Relaxed crystal structures

HfZrOsSn2 (I4mm), relaxed in r2SCAN:
{"group": "I4mm", "cell": {"a": 3.188, "c": 21.57}, "sites": [["Os", "2a", 0, 0, 0], ["Hf", "2a", 0, 0, 0.5735], ["Zr", "2a", 0, 0, 0.4198], ["Sn", "2a", 0, 0, 0.1775], ["Sn", "2a", 0, 0, 0.8136]]}

HfZrOsIn2 (I4mm), relaxed in r2SCAN:
{"group": "I4mm", "cell": {"a": 3.173, "c": 20.694}, "sites": [["Os", "2a", 0, 0, 0], ["Hf", "2a", 0, 0, 0.578], ["Zr", "2a", 0, 0, 0.4165], ["In", "2a", 0, 0, 0.1864], ["In", "2a", 0, 0, 0.8081]]}

HfZrOsAu2 (I4mm), relaxed in r2SCAN:
{"group": "I4mm", "cell": {"a": 3.413, "c": 15.447}, "sites": [["Os", "2a", 0, 0, 0], ["Hf", "2a", 0, 0, 0.6003], ["Zr", "2a", 0, 0, 0.3961], ["Au", "2a", 0, 0, 0.197], ["Au", "2a", 0, 0, 0.7969]]}

Hf2Zr2Pb3B3 (P3m1), relaxed in r2SCAN:
{"group": "P3m1", "cell": {"a": 3.342, "c": 19.864}, "sites": [["Pb", "1b", "1/3", "2/3", 0], ["Zr", "1a", 0, 0, 0.1351], ["B", "1b", "1/3", "2/3", 0.2185], ["B", "1c", "2/3", "1/3", 0.2185], ["Hf", "1a", 0, 0, 0.299], ["Pb", "1b", "1/3", "2/3", 0.4235], ["Zr", "1a", 0, 0, 0.5518], ["B", "1c", "2/3", "1/3", 0.6171], ["Hf", "1b", "1/3", "2/3", 0.682], ["Pb", "1a", 0, 0, 0.8176]]}

Hf2Zr2Tl3B3 (P3m1), relaxed in r2SCAN:
{"group": "P3m1", "cell": {"a": 3.354, "c": 18.288}, "sites": [["Tl", "1b", "1/3", "2/3", 0], ["Zr", "1a", 0, 0, 0.1353], ["B", "1b", "1/3", "2/3", 0.225], ["B", "1c", "2/3", "1/3", 0.2262], ["Hf", "1a", 0, 0, 0.3125], ["Tl", "1b", "1/3", "2/3", 0.4483], ["Zr", "1a", 0, 0, 0.5874], ["B", "1c", "2/3", "1/3", 0.6592], ["Hf", "1b", "1/3", "2/3", 0.7273], ["Tl", "1a", 0, 0, 0.8624]]}

HfZrTlB2 (P-3m1), relaxed in r2SCAN:
{"group": "P-3m1", "cell": {"a": 3.23, "c": 17.067}, "sites": [["Hf", "2d", "1/3", "2/3", 0.0794], ["B", "2c", 0, 0, 0.1763], ["B", "2d", "1/3", "2/3", 0.8229], ["Zr", "2d", "1/3", "2/3", 0.276], ["Tl", "2d", "1/3", "2/3", 0.5759]]}

Hf3Zr3Os4Cd3 (I4mm), relaxed in r2SCAN:
{"group": "I4mm", "cell": {"a": 3.219, "c": 47.373}, "sites": [["Cd", "2a", 0, 0, 0], ["Hf", "2a", 0, 0, 0.5429], ["Os", "2a", 0, 0, 0.0761], ["Hf", "2a", 0, 0, 0.6117], ["Os", "2a", 0, 0, 0.1458], ["Zr", "2a", 0, 0, 0.6812], ["Cd", "2a", 0, 0, 0.2283], ["Zr", "2a", 0, 0, 0.4558], ["Os", "2a", 0, 0, 0.9211], ["Hf", "2a", 0, 0, 0.3864], ["Os", "2a", 0, 0, 0.8518], ["Zr", "2a", 0, 0, 0.3168], ["Cd", "2a", 0, 0, 0.7696]]}

Hf3Zr3Os4Hg3 (I4mm), relaxed in r2SCAN:
{"group": "I4mm", "cell": {"a": 3.208, "c": 47.851}, "sites": [["Hg", "2a", 0, 0, 0], ["Hf", "2a", 0, 0, 0.5429], ["Os", "2a", 0, 0, 0.0762], ["Hf", "2a", 0, 0, 0.6113], ["Os", "2a", 0, 0, 0.1453], ["Zr", "2a", 0, 0, 0.6805], ["Hg", "2a", 0, 0, 0.2261], ["Zr", "2a", 0, 0, 0.4556], ["Os", "2a", 0, 0, 0.921], ["Hf", "2a", 0, 0, 0.3867], ["Os", "2a", 0, 0, 0.8522], ["Zr", "2a", 0, 0, 0.3174], ["Hg", "2a", 0, 0, 0.7718]]}

Hf3Zr3Os4Tl3 (I4mm), relaxed in r2SCAN:
{"group": "I4mm", "cell": {"a": 3.2, "c": 50.4}, "sites": [["Tl", "2a", 0, 0, 0], ["Hf", "2a", 0, 0, 0.5465], ["Os", "2a", 0, 0, 0.0784], ["Hf", "2a", 0, 0, 0.6116], ["Os", "2a", 0, 0, 0.1442], ["Zr", "2a", 0, 0, 0.6772], ["Tl", "2a", 0, 0, 0.2243], ["Zr", "2a", 0, 0, 0.453], ["Os", "2a", 0, 0, 0.92], ["Hf", "2a", 0, 0, 0.3874], ["Os", "2a", 0, 0, 0.8544], ["Zr", "2a", 0, 0, 0.3217], ["Tl", "2a", 0, 0, 0.7744]]}

Hf3Zr3Os4Hg3H (Imm2), no spin, relaxed in r2SCAN:
{"group": "Imm2", "cell": {"a": 3.192, "b": 3.226, "c": 49.103}, "sites": [["Hg", "2a", 0, 0, 0], ["Hf", "2a", 0, 0, 0.5418], ["Os", "2a", 0, 0, 0.0739], ["Hf", "2a", 0, 0, 0.6088], ["Os", "2a", 0, 0, 0.1412], ["Zr", "2a", 0, 0, 0.6761], ["Hg", "2a", 0, 0, 0.2308], ["Zr", "2a", 0, 0, 0.4567], ["Os", "2a", 0, 0, 0.9229], ["Hf", "2a", 0, 0, 0.3895], ["Os", "2a", 0, 0, 0.8558], ["Zr", "2a", 0, 0, 0.322], ["Hg", "2a", 0, 0, 0.7764], ["H", "2b", 0, 0.5, 0.1997]]}

Hf3Zr3Os4Hg3 (R3m), relaxed in r2SCAN:
{"group": "R3m", "cell": {"a": 4.652, "c": 39.485}, "sites": [["Hg", "3a", 0, 0, 0], ["Zr", "3a", 0, 0, 0.7057], ["Os", "3a", 0, 0, 0.3979], ["Hf", "3a", 0, 0, 0.0837], ["Os", "3a", 0, 0, 0.7759], ["Hf", "3a", 0, 0, 0.4647], ["Hg", "3a", 0, 0, 0.1581], ["Zr", "3a", 0, 0, 0.8531], ["Os", "3a", 0, 0, 0.5427], ["Hf", "3a", 0, 0, 0.2342], ["Os", "3a", 0, 0, 0.9206], ["Zr", "3a", 0, 0, 0.6125], ["Hg", "3a", 0, 0, 0.318]]}
